Relaxed structures: Fm-3m Al(100) on P42/mnm CoGa3(001)

9 cells of Al(100) on 2 of CoGa3(001), with [01-1] along [110]; the film is strained by +3.3% and +3.3% in the plane and −3.1% along its normal. The learned potential PET-MAD placed the film on the substrate, for up to three pairs of terminations. DFT then relaxed up to 6 Å on each side of the interface, with the rest of the substrate held and the rest of the film rigid, and the same atoms of each slab alone.

The interface (Al54Co16Ga48), relaxed in r2SCAN+rVV10:
118
Lattice="6.1609 6.1609 0 -6.1609 6.1609 0 0 0 35.84" pbc="T T F"
Ga -1.995 4.168 6.591
Ga 4.166 4.168 6.591
Ga -5.316 5.329 6.61
Ga 0.845 5.329 6.61
Ga -0.849 7.002 6.594
Ga 5.312 7.002 6.594
Ga -4.171 8.146 6.604
Ga 1.99 8.146 6.604
Ga -0.001 3.079 7.947
Ga -3.074 6.156 7.95
Ga 3.087 6.156 7.95
Ga -0.001 9.239 7.947
Co 2.136 4.019 8.017
Co -2.136 8.294 8.011
Co 4.025 8.294 8.011
Co 2.136 10.18 8.017
Ga -2.124 4.032 9.547
Ga -2.124 10.192 9.547
Ga -4.032 8.286 9.552
Ga 2.129 8.286 9.552
Ga -5.215 5.214 9.675
Ga 0.946 5.214 9.675
Ga -0.95 7.109 9.679
Ga 5.211 7.109 9.679
Co 0.956 0.956 11.214
Ga 0 3.08 11.214
Co -0.956 5.205 11.214
Co 5.205 5.205 11.214
Ga -3.08 6.161 11.214
Ga 3.08 6.161 11.214
Co 0.956 7.117 11.214
Ga 0 9.241 11.214
Ga -0.939 0.94 12.744
Ga -5.22 5.221 12.743
Ga 2.138 2.137 12.841
Ga 3.999 3.998 12.82
Ga 0.931 5.227 12.773
Ga -0.933 7.091 12.773
Ga -2.149 4.011 12.857
Ga 2.136 8.296 12.864
Ga 0.007 3.04 14.435
Co 2.13 4.013 14.387
Ga 3.152 6.109 14.409
Ga -3.118 6.166 14.434
Co -2.147 8.289 14.388
Co 4.042 8.259 14.405
Ga -0.051 9.309 14.408
Co 2.099 10.202 14.404
Ga -2.139 4.016 15.89
Ga 2.096 8.258 15.856
Ga 4.02 4.021 16.017
Ga 0.91 5.181 15.972
Ga -0.979 7.069 15.971
Ga -4.036 8.284 15.955
Ga 5.202 7.092 16.122
Ga 0.921 11.365 16.112
Co -0.964 5.192 17.473
Ga 3.051 6.164 17.492
Co 0.902 7.067 17.456
Ga 0.002 9.217 17.491
Co -5.236 7.083 17.585
Ga -3.092 6.156 17.735
Ga 0.028 3.075 17.754
Co 5.178 5.182 17.822
Al 0.885 5.158 19.036
Al -1.03 7.057 19.02
Al -2.215 3.934 19.147
Al -3.823 8.454 19.106
Al 1.981 8.143 19.252
Al -0.791 1.14 19.381
Al -5.019 5.374 19.386
Al 3.5 5.325 19.844
Al -0.821 9.658 19.849
Al -0.62 3.435 21.32
Al -2.716 5.535 21.316
Al -4.836 7.48 21.45
Al 3.439 7.533 21.459
Al 1.384 9.595 21.461
Al 1.345 5.489 21.573
Al -0.655 7.49 21.563
Al -2.857 9.455 21.552
Al -0.617 11.7 21.607
Al -2.72 3.43 23.278
Al 3.428 5.457 23.35
Al -0.694 9.576 23.345
Al -0.688 1.421 23.36
Al 1.33 3.398 23.359
Al -0.728 5.424 23.351
Al -4.73 5.465 23.358
Al -2.751 7.481 23.356
Al 1.377 7.529 23.363
Al -0.675 3.423 25.331
Al -2.728 5.476 25.331
Al 1.379 5.476 25.331
Al -4.782 7.53 25.331
Al -0.675 7.53 25.331
Al 3.433 7.53 25.331
Al -2.728 9.584 25.331
Al 1.379 9.584 25.331
Al -0.675 11.637 25.331
Al -0.673 1.369 27.288
Al -2.727 3.422 27.288
Al 1.381 3.422 27.288
Al -4.78 5.476 27.288
Al -0.673 5.476 27.288
Al 3.434 5.476 27.288
Al -2.726 7.529 27.288
Al 1.381 7.529 27.288
Al -0.673 9.583 27.288
Al -0.673 3.421 29.265
Al -2.727 5.475 29.265
Al 1.38 5.475 29.265
Al -4.78 7.529 29.265
Al -0.673 7.529 29.265
Al 3.434 7.529 29.265
Al -2.727 9.582 29.265
Al 1.38 9.582 29.265
Al -0.673 11.636 29.265

The strained slab of Fm-3m Al(100) alone (Al54), relaxed in r2SCAN+rVV10:
54
Lattice="6.1609 6.1609 0 -6.1609 6.1609 0 0 0 23.04" pbc="T T F"
Al -0.744 1.3 6.593
Al -2.797 3.353 6.593
Al 1.31 3.353 6.593
Al -4.851 5.407 6.593
Al -0.744 5.407 6.593
Al 3.363 5.407 6.593
Al -2.797 7.46 6.593
Al 1.31 7.46 6.593
Al -0.744 9.514 6.593
Al -0.744 3.353 8.537
Al -2.798 5.407 8.537
Al 1.31 5.407 8.537
Al -4.851 7.46 8.537
Al -0.744 7.46 8.537
Al 3.363 7.46 8.537
Al -2.798 9.514 8.537
Al 1.31 9.514 8.537
Al -0.744 11.568 8.537
Al -0.744 1.3 10.436
Al -2.798 3.353 10.436
Al 1.309 3.353 10.436
Al -4.851 5.407 10.436
Al -0.744 5.407 10.436
Al 3.363 5.407 10.436
Al -2.798 7.461 10.436
Al 1.309 7.461 10.436
Al -0.744 9.514 10.436
Al -0.745 3.354 12.502
Al -2.798 5.407 12.502
Al 1.309 5.407 12.502
Al -4.852 7.461 12.502
Al -0.745 7.461 12.502
Al 3.363 7.461 12.502
Al -2.798 9.514 12.502
Al 1.309 9.514 12.502
Al -0.745 11.568 12.502
Al -0.743 1.299 14.46
Al -2.796 3.353 14.46
Al 1.311 3.353 14.46
Al -4.85 5.407 14.46
Al -0.743 5.407 14.46
Al 3.364 5.407 14.46
Al -2.796 7.46 14.46
Al 1.311 7.46 14.46
Al -0.743 9.514 14.46
Al -0.743 3.352 16.437
Al -2.797 5.406 16.437
Al 1.31 5.406 16.437
Al -4.851 7.459 16.437
Al -0.743 7.459 16.437
Al 3.364 7.459 16.437
Al -2.797 9.513 16.437
Al 1.31 9.513 16.437
Al -0.743 11.567 16.437

The interface (Al54Co16Ga48), relaxed in r2SCAN+rVV10:
118
Lattice="6.1609 6.1609 0 -6.1609 6.1609 0 0 0 38.4" pbc="T T F"
Ga 0.005 3.085 7.552
Ga -3.087 6.155 7.555
Ga 3.074 6.155 7.555
Ga 0.005 9.246 7.552
Co 0.914 0.916 7.938
Co -0.917 5.245 7.933
Co 5.244 5.245 7.933
Co 0.914 7.077 7.938
Ga -1.019 7.178 9.243
Ga 5.142 7.178 9.243
Ga -5.152 5.152 9.257
Ga 1.009 5.152 9.257
Ga -2.139 4.021 9.399
Ga -4.013 8.301 9.39
Ga 2.148 8.301 9.39
Ga -2.139 10.181 9.399
Ga 0.003 3.071 10.908
Ga -3.078 6.16 10.911
Ga 3.083 6.16 10.911
Ga 0.003 9.232 10.908
Co -2.131 2.131 10.986
Co -4.03 4.03 10.988
Co 2.131 4.029 10.988
Co -2.131 8.292 10.986
Ga 2.147 2.147 12.523
Ga -2.147 4.013 12.523
Ga 4.013 4.013 12.523
Ga 2.147 8.308 12.523
Ga -0.933 0.933 12.6
Ga -5.228 5.228 12.6
Ga 0.933 5.228 12.6
Ga -0.933 7.094 12.6
Co 0.96 0.962 14.149
Co 5.199 5.201 14.148
Ga -0.018 3.075 14.183
Co -0.968 5.195 14.166
Ga -3.087 6.146 14.184
Ga 3.086 6.178 14.184
Co 0.966 7.128 14.166
Ga 0.014 9.248 14.182
Ga -0.951 0.953 15.68
Ga 0.959 5.202 15.657
Ga -0.961 7.122 15.659
Ga 0.949 11.37 15.68
Ga 2.119 2.125 15.79
Ga 4.04 4.041 15.792
Ga -2.114 4.052 15.849
Ga 2.111 8.275 15.847
Co -2.126 2.13 17.304
Co 2.146 4.017 17.267
Co -2.15 8.308 17.267
Co 2.123 10.195 17.305
Ga 0.026 3.023 17.522
Ga 3.15 6.135 17.518
Ga -3.155 6.191 17.52
Ga -0.031 9.304 17.523
Ga 0.886 5.295 18.827
Ga -0.89 7.031 18.827
Ga 2.152 2.159 18.915
Ga 4.002 4.005 18.916
Ga -2.059 4.112 18.871
Ga 2.054 8.216 18.871
Ga -1.134 1.135 19.274
Ga 1.122 11.195 19.271
Al 1.026 1.041 20.979
Al 5.116 5.131 20.98
Al -1.033 3.107 21.165
Al -3.069 5.145 21.163
Al 3.049 7.186 21.164
Al 1.012 9.224 21.162
Al 3.07 3.086 21.271
Al 1.039 5.115 21.336
Al -1.061 7.217 21.336
Al 5.142 7.174 23.027
Al 3.069 9.247 23.044
Al 0.996 11.32 23.026
Al 1 3.021 23.073
Al -1.061 5.117 23.088
Al 3.134 5.155 23.073
Al -3.156 7.177 23.073
Al 1.039 7.216 23.087
Al -1.022 9.312 23.072
Al 1.025 5.13 24.936
Al -1.048 7.204 24.936
Al 1.007 1.024 25.004
Al -1.041 3.074 24.972
Al 3.069 3.086 24.975
Al -3.104 5.137 24.972
Al 5.13 5.148 25.004
Al 3.081 7.196 24.972
Al 1.018 9.259 24.972
Al 1.014 3.086 26.986
Al -1.039 5.14 26.986
Al 3.068 5.14 26.986
Al -3.093 7.194 26.986
Al 1.014 7.194 26.986
Al 5.122 7.194 26.986
Al -1.039 9.247 26.986
Al 3.068 9.247 26.986
Al 1.014 11.301 26.986
Al 1.016 1.032 28.943
Al -1.038 3.086 28.943
Al 3.07 3.086 28.943
Al -3.091 5.139 28.943
Al 1.016 5.139 28.943
Al 5.123 5.139 28.943
Al -1.038 7.193 28.943
Al 3.07 7.193 28.943
Al 1.016 9.246 28.943
Al 1.016 3.085 30.92
Al -1.038 5.138 30.92
Al 3.069 5.138 30.92
Al -3.092 7.192 30.92
Al 1.016 7.192 30.92
Al 5.123 7.192 30.92
Al -1.038 9.245 30.92
Al 3.069 9.245 30.92
Al 1.016 11.299 30.92

The interface (Al54Co16Ga48), relaxed in r2SCAN+rVV10:
118
Lattice="6.1609 6.1609 0 -6.1609 6.1609 0 0 0 38.4" pbc="T T F"
Ga -2.074 3.989 7.536
Ga -2.074 10.15 7.536
Ga 0.22 5.156 7.842
Ga 0.22 11.317 7.842
Ga -3.12 6.259 8.533
Ga 3.041 6.259 8.533
Ga 0.124 2.591 8.581
Ga 0.124 8.752 8.581
Co 2.072 4.083 8.85
Co 2.072 10.244 8.85
Co -2.143 2.149 8.998
Co -2.143 8.309 8.998
Ga 2.092 2.106 10.326
Ga 2.092 8.267 10.326
Ga -2.108 4.075 10.359
Ga 4.053 4.075 10.359
Ga -0.938 7.043 10.479
Ga 5.223 7.043 10.479
Ga 0.975 5.18 10.57
Ga 0.975 11.341 10.57
Ga -0.018 3.065 11.99
Ga -3.081 6.17 12.002
Ga 3.08 6.17 12.002
Ga -0.018 9.225 11.99
Co 0.956 0.956 12.076
Co -0.959 5.205 12.084
Co 5.202 5.205 12.084
Co 0.956 7.117 12.076
Ga -0.933 0.933 13.612
Ga -5.228 5.228 13.612
Ga 0.933 5.228 13.612
Ga -0.933 7.094 13.612
Ga 2.147 2.147 13.688
Ga -2.147 4.013 13.688
Ga 4.013 4.013 13.688
Ga 2.147 8.308 13.688
Co -2.114 2.128 15.205
Co -4.042 4.043 15.218
Co 2.124 4.032 15.191
Co -2.119 8.266 15.248
Ga -0.022 3.155 15.318
Ga -3.027 6.119 15.372
Ga 3.171 6.108 15.365
Ga -0.04 9.321 15.371
Ga 2.061 8.186 16.621
Ga -4.1 8.203 16.715
Ga -0.789 0.969 16.765
Ga -0.885 7.103 16.875
Ga -2.228 10.068 16.941
Ga -2.192 3.893 16.96
Ga -5.111 5.227 17.008
Ga 1.049 5.22 16.953
Co 5.221 5.337 18.282
Co -0.876 5.233 18.389
Co 0.992 7.158 18.456
Co 0.994 1.028 18.635
Ga 0.228 3.271 18.643
Ga 2.898 5.655 18.831
Ga 0.026 9.443 18.811
Ga -3.234 5.604 18.873
Ga 2.649 8.783 19.072
Ga -3.259 8.712 19.211
Ga 4.841 7.445 19.303
Ga -1.111 7.196 19.566
Al -0.231 11.672 20.572
Al -0.773 4.585 20.86
Al 1.39 6.607 20.884
Al 0.968 2.056 21.011
Al 3.259 4.355 21.118
Al 1.88 10.3 21.058
Al -2.91 6.554 21.349
Al 3.696 8.411 21.374
Al -0.678 8.779 21.456
Al 1.276 4.43 22.929
Al -0.664 6.478 22.968
Al -2.658 4.439 23.102
Al 3.362 6.436 23.054
Al -4.925 6.455 23.066
Al 1.408 8.521 23.078
Al -2.872 8.597 23.098
Al -0.777 10.746 23.124
Al -0.627 2.387 23.16
Al -2.772 6.505 24.914
Al 1.347 6.471 24.918
Al -0.718 8.562 24.899
Al 1.346 10.612 24.942
Al 1.358 2.391 24.991
Al -0.68 4.455 24.96
Al 3.365 4.456 24.974
Al 5.413 6.537 25.003
Al 3.396 8.548 24.972
Al -0.73 2.409 26.948
Al -2.784 4.463 26.948
Al 1.324 4.463 26.948
Al -4.837 6.516 26.948
Al -0.73 6.516 26.948
Al 3.377 6.516 26.948
Al -2.784 8.57 26.948
Al 1.323 8.57 26.948
Al -0.73 10.624 26.948
Al 1.325 2.408 28.905
Al -0.729 4.462 28.905
Al 3.379 4.462 28.905
Al -2.782 6.516 28.905
Al 1.325 6.516 28.905
Al 5.432 6.516 28.905
Al -0.728 8.569 28.905
Al 3.379 8.569 28.905
Al 1.325 10.623 28.905
Al -0.729 2.408 30.883
Al -2.783 4.461 30.883
Al 1.325 4.461 30.883
Al -4.836 6.515 30.883
Al -0.729 6.515 30.883
Al 3.378 6.515 30.883
Al -2.783 8.569 30.883
Al 1.325 8.569 30.883
Al -0.729 10.622 30.883
